Relaxed structures from a DFT study of Zn on Pt's site at the 1/2⟨110⟩ 60° dislocation in Pt (Fm-3m)

They can include metastable forms and reference structures, such as a clean host or a free molecule. Learned potentials proposed many of the starting structures, and made any amorphous part.

The defect in the dipole's cell (Pt629Zn), relaxed in PBEsol with the first 423 atoms held:
630
Lattice="42.2779 0 -0.6929 1.1936 27.1104 0.6847 0 0 8.3149" pbc="T T T"
Pt 40.86 10.074 -0.264
Pt 42.398 12.442 -0.335
Pt 39.259 14.587 -0.259
Pt 14.929 1.365 -0.198
Pt 39.349 7.726 -0.17
Pt 36.134 9.88 -0.16
Pt 37.696 12.225 -0.211
Pt 41.211 3.319 -0.053
Pt 37.839 5.403 -0.083
Pt 34.557 14.402 -0.139
Pt 34.724 0.798 -0.013
Pt 39.685 1.034 0.012
Pt 36.293 3.096 -0.031
Pt 32.961 19.008 -0.016
Pt 28.44 18.987 0.079
Pt 30.981 21.285 0.077
Pt 6.497 8.136 0.16
Pt 23.827 19.183 0.162
Pt 19.104 19.406 0.208
Pt 25.807 21.382 0.175
Pt 20.867 21.591 0.25
Pt 27.601 23.53 0.167
Pt 3.283 10.302 0.276
Pt 32.673 23.462 0.268
Pt 22.611 23.738 0.27
Pt 1.832 7.935 0.397
Pt 3.902 3.552 0.641
Pt 0.425 5.613 0.55
Pt 34.325 25.638 0.584
Pt 2.385 1.282 0.67
Pt 5.384 5.79 0.67
Pt 7.409 1.505 0.841
Pt 36.349 21.351 0.757
Pt 37.831 23.591 0.782
Pt 42.799 23.824 0.782
Pt 39.347 25.862 0.753
Pt 41.306 21.53 0.872
Pt 39.896 19.208 1.022
Pt 40.049 12.33 1.115
Pt 41.607 14.702 1.062
Pt 38.444 16.842 1.143
Pt 12.444 1.446 1.191
Pt 9.064 3.68 1.159
Pt 41.734 7.829 1.162
Pt 38.498 9.97 1.181
Pt 35.341 12.139 1.224
Pt 36.91 14.479 1.191
Pt 14.135 3.605 1.255
Pt 40.266 5.507 1.277
Pt 10.762 5.854 1.346
Pt 36.963 7.631 1.253
Pt 13.284 8.148 1.343
Pt 33.757 16.672 1.294
Pt 35.228 19.006 1.259
Pt 37.2 0.908 1.405
Pt 42.171 1.156 1.377
Pt 38.747 3.204 1.353
Pt 8.763 8.133 1.436
Pt 30.706 18.963 1.42
Pt 2.049 26.11 1.411
Pt 7.009 26.345 1.436
Pt 10.299 10.499 1.458
Pt 11.866 12.784 1.473
Pt 13.451 15.044 1.499
Pt 8.742 15.061 1.545
Pt 15.062 17.283 1.539
Pt 10.327 17.362 1.539
Pt 26.149 19.072 1.509
Pt 7.154 19.589 1.536
Pt 28.346 21.308 1.51
Pt 3.893 21.74 1.505
Pt 8.726 21.892 1.52
Pt 30.121 23.47 1.534
Pt 5.439 24.047 1.453
Pt 5.625 10.413 1.583
Pt 7.17 12.741 1.56
Pt 4.032 14.919 1.631
Pt 5.595 17.263 1.58
Pt 21.477 19.298 1.577
Pt 2.381 19.417 1.591
Pt 16.719 19.502 1.596
Pt 11.931 19.631 1.558
Pt 33.658 21.317 1.557
Pt 23.322 21.483 1.603
Pt 13.566 21.857 1.617
Pt 25.098 23.625 1.606
Pt 10.327 24.161 1.561
Pt 4.186 8.041 1.68
Pt 0.937 10.184 1.742
Pt 2.468 12.557 1.679
Pt 0.869 17.07 1.684
Pt 18.426 21.693 1.653
Pt 20.14 23.853 1.695
Pt 15.229 24.049 1.711
Pt 11.971 26.372 1.709
Pt 16.908 26.219 1.792
Pt 2.878 5.714 1.933
Pt 1.406 3.435 2.005
Pt 35.275 23.471 2.022
Pt 4.893 1.414 2.082
Pt 36.84 25.73 2.113
Pt 41.839 25.987 2.124
Pt 6.46 3.672 2.175
Pt 40.326 23.708 2.189
Pt 42.273 19.314 2.337
Pt 38.853 21.428 2.261
Pt 42.398 12.442 2.437
Pt 40.791 16.959 2.449
Pt 9.943 1.492 2.474
Pt 40.859 10.074 2.507
Pt 39.259 14.587 2.513
Pt 37.541 19.102 2.509
Pt 14.929 1.365 2.573
Pt 8.079 5.824 2.644
Pt 39.349 7.726 2.602
Pt 36.134 9.88 2.612
Pt 37.696 12.225 2.561
Pt 34.557 14.402 2.632
Pt 36.102 16.73 2.608
Pt 36.293 3.096 2.741
Pt 41.211 3.319 2.719
Pt 11.615 3.668 2.662
Pt 37.839 5.403 2.688
Pt 13.394 5.828 2.683
Pt 34.724 0.798 2.759
Pt 39.685 1.034 2.783
Pt 11.017 8.177 2.773
Pt 12.629 10.482 2.798
Pt 14.214 12.732 2.826
Pt 32.961 19.008 2.756
Pt 30.98 21.285 2.848
Pt 2.986 23.939 2.84
Pt 4.534 26.236 2.789
Pt 6.497 8.136 2.932
Pt 7.97 10.47 2.898
Pt 9.519 12.784 2.899
Pt 15.803 14.967 2.87
Pt 11.096 15.078 2.904
Pt 17.423 17.193 2.923
Pt 7.96 17.331 2.938
Pt 12.695 17.344 2.923
Pt 28.44 18.987 2.851
Pt 23.827 19.183 2.934
Pt 4.767 19.512 2.939
Pt 9.541 19.634 2.925
Pt 25.807 21.382 2.947
Pt 1.466 21.637 2.916
Pt 6.312 21.83 2.886
Pt 11.142 21.902 2.95
Pt 27.601 23.53 2.939
Pt 7.883 24.131 2.87
Pt 9.486 26.403 2.935
Pt 3.283 10.302 3.048
Pt 4.817 12.664 3.001
Pt 6.387 15.004 2.968
Pt 3.231 17.173 3.01
Pt 19.104 19.406 2.98
Pt 14.325 19.58 2.967
Pt 20.867 21.591 3.021
Pt 15.994 21.783 3.035
Pt 32.672 23.462 3.04
Pt 22.611 23.738 3.042
Pt 12.779 24.121 3.044
Pt 1.679 14.814 3.077
Pt 17.681 23.958 3.103
Pt 1.832 7.935 3.169
Pt 14.443 26.308 3.173
Pt 0.425 5.613 3.322
Pt 2.385 1.282 3.441
Pt 3.902 3.552 3.412
Pt 5.385 5.79 3.442
Pt 34.325 25.638 3.356
Pt 36.348 21.351 3.529
Pt 39.347 25.862 3.524
Pt 7.409 1.505 3.613
Pt 41.306 21.53 3.643
Pt 37.831 23.591 3.554
Pt 42.799 23.824 3.553
Pt 41.607 14.702 3.833
Pt 39.896 19.208 3.794
Pt 9.064 3.68 3.931
Pt 41.734 7.829 3.933
Pt 40.049 12.33 3.886
Pt 38.444 16.842 3.915
Pt 12.444 1.446 3.963
Pt 14.135 3.605 4.027
Pt 40.266 5.507 4.048
Pt 36.963 7.631 4.025
Pt 38.498 9.97 3.953
Pt 35.341 12.139 3.996
Pt 36.91 14.479 3.962
Pt 35.228 19.006 4.031
Pt 42.171 1.156 4.149
Pt 38.747 3.204 4.125
Pt 10.763 5.854 4.118
Pt 13.284 8.148 4.114
Pt 33.757 16.672 4.065
Pt 37.2 0.908 4.177
Pt 8.763 8.133 4.208
Pt 10.299 10.499 4.23
Pt 11.866 12.784 4.245
Pt 30.706 18.963 4.192
Pt 5.439 24.047 4.225
Pt 2.049 26.11 4.182
Pt 7.009 26.345 4.208
Pt 7.17 12.741 4.331
Pt 13.451 15.044 4.271
Pt 8.742 15.061 4.316
Pt 15.062 17.283 4.311
Pt 10.327 17.362 4.311
Pt 26.149 19.072 4.281
Pt 21.477 19.298 4.349
Pt 7.153 19.589 4.308
Pt 11.931 19.631 4.33
Pt 28.345 21.308 4.282
Pt 33.657 21.317 4.329
Pt 3.893 21.74 4.277
Pt 8.726 21.892 4.292
Pt 30.12 23.47 4.306
Pt 10.327 24.161 4.332
Pt 5.625 10.413 4.355
Pt 2.468 12.557 4.45
Pt 4.032 14.919 4.403
Pt 5.595 17.263 4.352
Pt 2.381 19.417 4.362
Pt 16.719 19.502 4.367
Pt 23.322 21.483 4.375
Pt 18.426 21.693 4.425
Pt 13.566 21.857 4.389
Pt 25.097 23.625 4.377
Pt 4.186 8.041 4.452
Pt 0.937 10.184 4.514
Pt 0.869 17.07 4.456
Pt 20.14 23.853 4.467
Pt 15.229 24.049 4.482
Pt 11.971 26.372 4.48
Pt 16.908 26.219 4.564
Pt 2.878 5.714 4.705
Pt 1.406 3.435 4.777
Pt 35.275 23.471 4.794
Pt 4.894 1.414 4.854
Pt 6.46 3.672 4.947
Pt 36.84 25.729 4.884
Pt 41.839 25.987 4.895
Pt 38.853 21.428 5.033
Pt 40.325 23.708 4.96
Pt 42.273 19.314 5.109
Pt 9.943 1.492 5.246
Pt 42.398 12.442 5.208
Pt 40.791 16.959 5.22
Pt 14.929 1.365 5.345
Pt 40.859 10.074 5.279
Pt 37.696 12.225 5.332
Pt 39.259 14.587 5.284
Pt 37.541 19.102 5.281
Pt 11.615 3.668 5.433
Pt 8.079 5.824 5.416
Pt 39.349 7.726 5.373
Pt 36.134 9.88 5.384
Pt 34.557 14.402 5.404
Pt 36.102 16.73 5.38
Pt 34.724 0.798 5.53
Pt 36.293 3.096 5.513
Pt 41.211 3.319 5.491
Pt 37.839 5.403 5.46
Pt 13.394 5.828 5.455
Pt 11.017 8.177 5.545
Pt 32.961 19.008 5.528
Pt 39.685 1.034 5.555
Pt 12.629 10.482 5.569
Pt 14.214 12.732 5.597
Pt 15.803 14.967 5.641
Pt 28.44 18.987 5.622
Pt 30.98 21.285 5.62
Pt 2.986 23.939 5.612
Pt 7.883 24.131 5.642
Pt 4.534 26.236 5.56
Pt 6.497 8.136 5.703
Pt 7.97 10.47 5.67
Pt 9.519 12.784 5.67
Pt 6.387 15.004 5.739
Pt 11.096 15.078 5.675
Pt 17.423 17.193 5.695
Pt 7.96 17.331 5.71
Pt 12.695 17.344 5.695
Pt 23.827 19.183 5.705
Pt 4.767 19.512 5.711
Pt 9.541 19.634 5.697
Pt 14.325 19.58 5.739
Pt 25.806 21.382 5.718
Pt 1.465 21.637 5.688
Pt 6.312 21.83 5.658
Pt 11.142 21.902 5.722
Pt 27.6 23.529 5.711
Pt 9.486 26.403 5.706
Pt 3.283 10.302 5.819
Pt 4.817 12.664 5.772
Pt 1.679 14.814 5.848
Pt 3.231 17.173 5.782
Pt 19.104 19.406 5.751
Pt 20.867 21.591 5.793
Pt 15.994 21.783 5.807
Pt 32.672 23.462 5.812
Pt 22.61 23.738 5.813
Pt 12.779 24.121 5.815
Pt 1.832 7.935 5.94
Pt 17.68 23.958 5.875
Pt 14.443 26.308 5.944
Pt 0.425 5.613 6.093
Pt 34.325 25.638 6.127
Pt 2.385 1.282 6.213
Pt 3.902 3.552 6.184
Pt 5.385 5.79 6.213
Pt 36.348 21.351 6.3
Pt 37.831 23.591 6.326
Pt 42.799 23.824 6.325
Pt 39.347 25.862 6.296
Pt 7.409 1.505 6.384
Pt 41.306 21.53 6.415
Pt 41.607 14.702 6.605
Pt 39.896 19.208 6.565
Pt 12.444 1.446 6.735
Pt 9.064 3.68 6.702
Pt 41.734 7.829 6.705
Pt 38.498 9.97 6.725
Pt 40.049 12.33 6.658
Pt 36.91 14.479 6.734
Pt 38.444 16.842 6.686
Pt 14.135 3.605 6.798
Pt 40.266 5.507 6.82
Pt 36.963 7.631 6.797
Pt 35.341 12.139 6.768
Pt 33.757 16.672 6.837
Pt 35.228 19.006 6.802
Pt 37.2 0.908 6.948
Pt 42.171 1.156 6.921
Pt 38.747 3.204 6.897
Pt 10.762 5.854 6.889
Pt 13.284 8.148 6.886
Pt 8.763 8.133 6.98
Pt 10.299 10.499 7.002
Pt 11.866 12.784 7.017
Pt 13.451 15.044 7.042
Pt 30.706 18.962 6.963
Pt 3.893 21.74 7.048
Pt 5.439 24.047 6.996
Pt 2.049 26.11 6.954
Pt 7.009 26.345 6.979
Pt 5.625 10.413 7.126
Pt 7.17 12.741 7.103
Pt 8.742 15.061 7.088
Pt 5.595 17.263 7.123
Pt 15.062 17.283 7.083
Pt 10.327 17.362 7.083
Pt 26.149 19.072 7.053
Pt 21.477 19.298 7.12
Pt 2.381 19.417 7.134
Pt 16.719 19.502 7.139
Pt 7.153 19.589 7.08
Pt 11.931 19.631 7.101
Pt 28.345 21.308 7.054
Pt 33.657 21.317 7.101
Pt 23.322 21.483 7.147
Pt 8.726 21.892 7.063
Pt 30.12 23.47 7.078
Pt 25.097 23.625 7.149
Pt 10.327 24.161 7.104
Pt 4.186 8.041 7.224
Pt 2.468 12.557 7.222
Pt 4.032 14.919 7.174
Pt 0.869 17.07 7.227
Pt 18.426 21.693 7.196
Pt 13.566 21.857 7.16
Pt 20.14 23.853 7.239
Pt 0.937 10.184 7.286
Pt 15.229 24.049 7.254
Pt 16.908 26.219 7.336
Pt 11.971 26.372 7.252
Pt 1.406 3.435 7.549
Pt 2.878 5.714 7.477
Pt 4.893 1.414 7.625
Pt 35.275 23.471 7.566
Pt 6.46 3.672 7.718
Pt 40.325 23.708 7.732
Pt 36.84 25.729 7.656
Pt 41.839 25.987 7.667
Pt 38.853 21.428 7.804
Pt 42.273 19.314 7.88
Pt 9.943 1.492 8.018
Pt 40.791 16.959 7.992
Pt 37.541 19.102 8.053
Pt 11.615 3.668 8.205
Pt 8.079 5.824 8.187
Pt 13.393 5.828 8.227
Pt 36.102 16.73 8.152
Pt 11.017 8.177 8.317
Pt 12.629 10.482 8.341
Pt 4.533 26.236 8.332
Pt 7.97 10.47 8.442
Pt 14.214 12.732 8.369
Pt 9.519 12.784 8.442
Pt 15.803 14.967 8.413
Pt 11.096 15.078 8.447
Pt 6.312 21.83 8.429
Pt 2.986 23.939 8.384
Pt 7.883 24.131 8.414
Pt 4.817 12.664 8.544
Pt 6.387 15.004 8.511
Pt 17.423 17.193 8.467
Pt 7.96 17.331 8.482
Pt 12.695 17.344 8.467
Pt 4.767 19.512 8.483
Pt 9.541 19.634 8.468
Pt 14.325 19.58 8.511
Pt 1.465 21.637 8.46
Pt 11.142 21.902 8.493
Pt 9.485 26.403 8.478
Pt 1.679 14.814 8.62
Pt 3.231 17.173 8.554
Pt 15.994 21.783 8.578
Pt 17.68 23.958 8.647
Pt 12.779 24.121 8.587
Pt 14.443 26.308 8.716
Pt 24.828 0.916 -0.368
Pt 29.761 0.768 -0.283
Pt 19.889 1.142 -0.292
Pt 26.506 3.083 -0.289
Pt 28.151 5.292 -0.188
Pt 23.31 5.448 -0.223
Pt 31.401 2.982 -0.137
Pt 33.004 5.25 -0.096
Pt 29.804 7.509 -0.138
Pt 25.01 7.637 -0.131
Pt 34.577 7.553 -0.113
Pt 31.401 9.778 -0.116
Pt 26.665 9.85 -0.117
Pt 28.277 12.09 -0.077
Pt 32.985 12.08 -0.123
Pt 23.576 12.276 -0.051
Pt 29.861 14.353 -0.051
Pt 25.169 14.494 0.011
Pt 31.428 16.641 -0.038
Pt 20.491 14.74 0.062
Pt 26.767 16.724 0.053
Pt 22.111 16.963 0.121
Pt 29.291 25.691 0.232
Pt 24.327 25.876 0.279
Pt 19.376 26.112 0.375
Pt 27.289 0.829 1.026
Pt 22.362 1.025 1.048
Pt 17.408 1.26 1.143
Pt 24.056 3.188 1.098
Pt 28.946 3.021 1.152
Pt 19.129 3.398 1.152
Pt 30.584 5.241 1.245
Pt 25.73 5.374 1.178
Pt 20.885 5.55 1.178
Pt 15.933 5.752 1.247
Pt 27.379 7.558 1.242
Pt 22.645 7.73 1.228
Pt 32.246 0.74 1.261
Pt 33.846 3.011 1.325
Pt 35.418 5.312 1.309
Pt 32.188 7.507 1.272
Pt 17.9 7.949 1.264
Pt 29.024 9.789 1.273
Pt 33.767 9.81 1.256
Pt 24.311 9.911 1.282
Pt 19.618 10.167 1.299
Pt 25.924 12.148 1.323
Pt 30.631 12.06 1.29
Pt 32.209 14.356 1.293
Pt 14.958 10.407 1.368
Pt 21.239 12.389 1.358
Pt 16.559 12.637 1.41
Pt 27.512 14.399 1.367
Pt 22.83 14.611 1.425
Pt 29.096 16.656 1.395
Pt 18.15 14.86 1.467
Pt 24.441 16.835 1.477
Pt 19.772 17.083 1.527
Pt 26.805 25.771 1.621
Pt 31.792 25.649 1.723
Pt 21.85 25.993 1.715
Pt 24.826 0.923 2.405
Pt 29.76 0.768 2.487
Pt 19.883 1.137 2.479
Pt 26.497 3.102 2.49
Pt 21.591 3.275 2.501
Pt 23.329 5.466 2.548
Pt 31.398 2.983 2.634
Pt 16.642 3.509 2.587
Pt 28.159 5.284 2.58
Pt 18.424 5.652 2.591
Pt 29.785 7.507 2.637
Zn 25.01 7.635 2.603
Pt 20.264 7.838 2.619
Pt 32.985 12.08 2.649
Pt 33.003 5.25 2.675
Pt 34.576 7.552 2.658
Pt 15.576 8.061 2.684
Pt 26.651 9.822 2.653
Pt 31.395 9.775 2.655
Pt 21.956 10.045 2.666
Pt 17.286 10.294 2.717
Pt 28.281 12.097 2.695
Pt 23.581 12.254 2.723
Pt 29.863 14.358 2.72
Pt 31.427 16.641 2.734
Pt 18.901 12.515 2.769
Pt 25.169 14.482 2.781
Pt 20.491 14.738 2.832
Pt 26.767 16.722 2.825
Pt 22.111 16.96 2.891
Pt 29.291 25.691 3.004
Pt 24.327 25.876 3.05
Pt 19.376 26.113 3.147
Pt 27.289 0.83 3.793
Pt 22.361 1.023 3.82
Pt 17.409 1.26 3.916
Pt 28.947 3.021 3.926
Pt 24.054 3.189 3.868
Pt 19.128 3.397 3.925
Pt 25.728 5.379 3.925
Pt 20.883 5.549 3.946
Pt 32.246 0.741 4.032
Pt 30.583 5.241 4.019
Pt 15.932 5.751 4.018
Pt 32.188 7.507 4.04
Pt 27.382 7.557 3.989
Pt 22.649 7.728 3.975
Pt 17.9 7.949 4.031
Pt 29.023 9.788 4.041
Pt 33.767 9.81 4.026
Pt 24.31 9.918 4.03
Pt 33.847 3.011 4.096
Pt 35.419 5.312 4.08
Pt 19.617 10.168 4.075
Pt 14.959 10.407 4.14
Pt 25.923 12.15 4.092
Pt 30.631 12.06 4.062
Pt 21.24 12.389 4.131
Pt 27.511 14.398 4.139
Pt 32.209 14.357 4.066
Pt 16.56 12.637 4.181
Pt 22.83 14.611 4.193
Pt 18.15 14.861 4.238
Pt 29.096 16.655 4.167
Pt 24.441 16.835 4.247
Pt 19.772 17.083 4.298
Pt 26.805 25.771 4.392
Pt 31.792 25.649 4.494
Pt 21.849 25.993 4.487
Pt 24.827 0.917 5.175
Pt 19.888 1.141 5.25
Pt 29.761 0.768 5.258
Pt 26.507 3.083 5.265
Pt 21.598 3.283 5.273
Pt 23.309 5.446 5.318
Pt 25.011 7.633 5.335
Pt 31.401 2.982 5.406
Pt 16.64 3.509 5.359
Pt 33.004 5.25 5.446
Pt 28.151 5.292 5.35
Pt 18.415 5.651 5.362
Pt 29.804 7.509 5.415
Pt 34.577 7.553 5.429
Pt 20.246 7.837 5.395
Pt 26.663 9.848 5.423
Pt 31.401 9.778 5.426
Pt 21.964 10.043 5.435
Pt 32.985 12.08 5.42
Pt 15.575 8.06 5.456
Pt 17.286 10.294 5.489
Pt 28.276 12.089 5.466
Pt 23.577 12.275 5.5
Pt 18.9 12.518 5.54
Pt 29.861 14.353 5.491
Pt 31.427 16.641 5.506
Pt 25.168 14.494 5.553
Pt 20.491 14.741 5.603
Pt 26.767 16.724 5.596
Pt 22.111 16.963 5.663
Pt 29.291 25.69 5.775
Pt 24.326 25.876 5.822
Pt 19.376 26.112 5.919
Pt 27.295 0.821 6.566
Pt 22.361 1.024 6.591
Pt 24.058 3.179 6.64
Pt 17.411 1.26 6.687
Pt 28.95 3.023 6.697
Pt 19.127 3.397 6.696
Pt 25.728 5.367 6.711
Pt 20.868 5.548 6.719
Pt 32.246 0.74 6.804
Pt 30.584 5.239 6.789
Pt 15.926 5.75 6.79
Pt 32.198 7.507 6.814
Pt 27.391 7.564 6.773
Pt 22.637 7.726 6.759
Pt 17.891 7.948 6.804
Pt 29.034 9.79 6.814
Pt 33.77 9.813 6.799
Pt 24.311 9.931 6.812
Pt 19.619 10.171 6.844
Pt 30.631 12.06 6.833
Pt 32.208 14.356 6.837
Pt 33.847 3.012 6.868
Pt 35.419 5.312 6.852
Pt 14.958 10.408 6.912
Pt 25.922 12.165 6.866
Pt 21.238 12.392 6.902
Pt 27.512 14.401 6.911
Pt 29.096 16.654 6.939
Pt 16.559 12.637 6.953
Pt 22.828 14.623 6.967
Pt 18.15 14.861 7.01
Pt 24.442 16.841 7.02
Pt 19.772 17.084 7.07
Pt 26.804 25.768 7.164
Pt 31.792 25.649 7.266
Pt 21.849 25.994 7.258
Pt 21.599 3.284 8.044
Pt 16.641 3.509 8.131
Pt 18.415 5.651 8.136
Pt 20.245 7.836 8.157
Pt 15.575 8.06 8.227
Pt 21.964 10.043 8.211
Pt 17.286 10.294 8.26
Pt 18.9 12.517 8.312

The host alone in the perfect supercell (Pt243), relaxed in PBEsol:
243
Lattice="21.6026 0 1.3858 12.0015 20.3671 1.3858 0 0 8.3149" pbc="T T T"
Pt 0 0 0
Pt 2.4 0 1.386
Pt 7.201 0 1.386
Pt 12.001 0 1.386
Pt 16.802 0 1.386
Pt 4 2.263 1.386
Pt 8.801 2.263 1.386
Pt 13.602 2.263 1.386
Pt 18.402 2.263 1.386
Pt 5.601 4.526 1.386
Pt 10.401 4.526 1.386
Pt 15.202 4.526 1.386
Pt 7.201 6.789 1.386
Pt 12.001 6.789 1.386
Pt 16.802 6.789 1.386
Pt 8.801 9.052 1.386
Pt 13.602 9.052 1.386
Pt 10.401 11.315 1.386
Pt 15.202 11.315 1.386
Pt 12.002 13.578 1.386
Pt 13.602 15.841 1.386
Pt 0 0 2.772
Pt 4.801 0 2.772
Pt 9.601 0 2.772
Pt 14.402 0 2.772
Pt 19.202 0 2.772
Pt 1.6 2.263 2.772
Pt 6.401 2.263 2.772
Pt 11.201 2.263 2.772
Pt 16.002 2.263 2.772
Pt 20.802 2.263 2.772
Pt 3.2 4.526 2.772
Pt 8.001 4.526 2.772
Pt 12.802 4.526 2.772
Pt 17.602 4.526 2.772
Pt 22.403 4.526 2.772
Pt 4.801 6.789 2.772
Pt 9.601 6.789 2.772
Pt 14.402 6.789 2.772
Pt 19.202 6.789 2.772
Pt 24.003 6.789 2.772
Pt 6.401 9.052 2.772
Pt 11.201 9.052 2.772
Pt 16.002 9.052 2.772
Pt 20.802 9.052 2.772
Pt 25.603 9.052 2.772
Pt 8.001 11.315 2.772
Pt 12.802 11.315 2.772
Pt 17.602 11.315 2.772
Pt 22.403 11.315 2.772
Pt 27.203 11.315 2.772
Pt 9.601 13.578 2.772
Pt 14.402 13.578 2.772
Pt 19.202 13.578 2.772
Pt 24.003 13.578 2.772
Pt 28.803 13.578 2.772
Pt 11.201 15.841 2.772
Pt 16.002 15.841 2.772
Pt 20.802 15.841 2.772
Pt 25.603 15.841 2.772
Pt 30.404 15.841 2.772
Pt 12.802 18.104 2.772
Pt 17.602 18.104 2.772
Pt 22.403 18.104 2.772
Pt 27.203 18.104 2.772
Pt 32.004 18.104 2.772
Pt 2.4 0 4.157
Pt 7.201 0 4.157
Pt 12.001 0 4.157
Pt 16.802 0 4.157
Pt 4 2.263 4.157
Pt 8.801 2.263 4.157
Pt 13.602 2.263 4.157
Pt 18.402 2.263 4.157
Pt 5.601 4.526 4.157
Pt 10.401 4.526 4.157
Pt 15.202 4.526 4.157
Pt 20.002 4.526 4.157
Pt 7.201 6.789 4.157
Pt 12.001 6.789 4.157
Pt 16.802 6.789 4.157
Pt 21.603 6.789 4.157
Pt 8.801 9.052 4.157
Pt 13.602 9.052 4.157
Pt 18.402 9.052 4.157
Pt 23.203 9.052 4.157
Pt 10.401 11.315 4.157
Pt 15.202 11.315 4.157
Pt 20.002 11.315 4.157
Pt 24.803 11.315 4.157
Pt 12.002 13.578 4.157
Pt 16.802 13.578 4.157
Pt 21.603 13.578 4.157
Pt 26.403 13.578 4.157
Pt 13.602 15.841 4.157
Pt 18.402 15.841 4.157
Pt 23.203 15.841 4.157
Pt 28.003 15.841 4.157
Pt 15.202 18.104 4.157
Pt 20.002 18.104 4.157
Pt 24.803 18.104 4.157
Pt 29.604 18.104 4.157
Pt 0 0 5.543
Pt 4.801 0 5.543
Pt 9.601 0 5.543
Pt 14.402 0 5.543
Pt 19.202 0 5.543
Pt 1.6 2.263 5.543
Pt 6.401 2.263 5.543
Pt 11.201 2.263 5.543
Pt 16.002 2.263 5.543
Pt 20.802 2.263 5.543
Pt 3.2 4.526 5.543
Pt 8.001 4.526 5.543
Pt 12.802 4.526 5.543
Pt 17.602 4.526 5.543
Pt 22.403 4.526 5.543
Pt 4.801 6.789 5.543
Pt 9.601 6.789 5.543
Pt 14.402 6.789 5.543
Pt 19.202 6.789 5.543
Pt 24.003 6.789 5.543
Pt 6.401 9.052 5.543
Pt 11.201 9.052 5.543
Pt 16.002 9.052 5.543
Pt 20.802 9.052 5.543
Pt 25.603 9.052 5.543
Pt 8.001 11.315 5.543
Pt 12.802 11.315 5.543
Pt 17.602 11.315 5.543
Pt 22.403 11.315 5.543
Pt 27.203 11.315 5.543
Pt 9.601 13.578 5.543
Pt 14.402 13.578 5.543
Pt 19.202 13.578 5.543
Pt 24.003 13.578 5.543
Pt 28.803 13.578 5.543
Pt 11.201 15.841 5.543
Pt 16.002 15.841 5.543
Pt 20.802 15.841 5.543
Pt 25.603 15.841 5.543
Pt 30.404 15.841 5.543
Pt 12.802 18.104 5.543
Pt 17.602 18.104 5.543
Pt 22.403 18.104 5.543
Pt 27.203 18.104 5.543
Pt 32.004 18.104 5.543
Pt 2.4 0 6.929
Pt 7.201 0 6.929
Pt 12.001 0 6.929
Pt 16.802 0 6.929
Pt 4 2.263 6.929
Pt 8.801 2.263 6.929
Pt 13.602 2.263 6.929
Pt 18.402 2.263 6.929
Pt 5.601 4.526 6.929
Pt 10.401 4.526 6.929
Pt 15.202 4.526 6.929
Pt 20.002 4.526 6.929
Pt 7.201 6.789 6.929
Pt 12.001 6.789 6.929
Pt 16.802 6.789 6.929
Pt 21.603 6.789 6.929
Pt 8.801 9.052 6.929
Pt 13.602 9.052 6.929
Pt 18.402 9.052 6.929
Pt 23.203 9.052 6.929
Pt 10.401 11.315 6.929
Pt 15.202 11.315 6.929
Pt 20.002 11.315 6.929
Pt 24.803 11.315 6.929
Pt 12.002 13.578 6.929
Pt 16.802 13.578 6.929
Pt 21.603 13.578 6.929
Pt 26.403 13.578 6.929
Pt 13.602 15.841 6.929
Pt 18.402 15.841 6.929
Pt 23.203 15.841 6.929
Pt 28.003 15.841 6.929
Pt 15.202 18.104 6.929
Pt 20.002 18.104 6.929
Pt 24.803 18.104 6.929
Pt 29.604 18.104 6.929
Pt 4.801 0 8.315
Pt 9.601 0 8.315
Pt 14.402 0 8.315
Pt 19.202 0 8.315
Pt 1.6 2.263 8.315
Pt 6.401 2.263 8.315
Pt 11.201 2.263 8.315
Pt 16.002 2.263 8.315
Pt 20.802 2.263 8.315
Pt 3.2 4.526 8.315
Pt 8.001 4.526 8.315
Pt 12.802 4.526 8.315
Pt 17.602 4.526 8.315
Pt 22.403 4.526 8.315
Pt 4.801 6.789 8.315
Pt 9.601 6.789 8.315
Pt 14.402 6.789 8.315
Pt 19.202 6.789 8.315
Pt 24.003 6.789 8.315
Pt 6.401 9.052 8.315
Pt 11.201 9.052 8.315
Pt 16.002 9.052 8.315
Pt 20.802 9.052 8.315
Pt 25.603 9.052 8.315
Pt 8.001 11.315 8.315
Pt 12.802 11.315 8.315
Pt 17.602 11.315 8.315
Pt 22.403 11.315 8.315
Pt 27.203 11.315 8.315
Pt 9.601 13.578 8.315
Pt 14.402 13.578 8.315
Pt 19.202 13.578 8.315
Pt 24.003 13.578 8.315
Pt 28.803 13.578 8.315
Pt 11.201 15.841 8.315
Pt 16.002 15.841 8.315
Pt 20.802 15.841 8.315
Pt 25.603 15.841 8.315
Pt 30.404 15.841 8.315
Pt 12.802 18.104 8.315
Pt 17.602 18.104 8.315
Pt 22.403 18.104 8.315
Pt 27.203 18.104 8.315
Pt 32.004 18.104 8.315
Pt 20.002 4.526 9.701
Pt 21.603 6.789 9.701
Pt 18.402 9.052 9.701
Pt 23.203 9.052 9.701
Pt 20.002 11.315 9.701
Pt 24.803 11.315 9.701
Pt 16.802 13.578 9.701
Pt 21.603 13.578 9.701
Pt 26.403 13.578 9.701
Pt 18.402 15.841 9.701
Pt 23.203 15.841 9.701
Pt 28.003 15.841 9.701
Pt 15.202 18.104 9.701
Pt 20.002 18.104 9.701
Pt 24.803 18.104 9.701
Pt 29.604 18.104 9.701
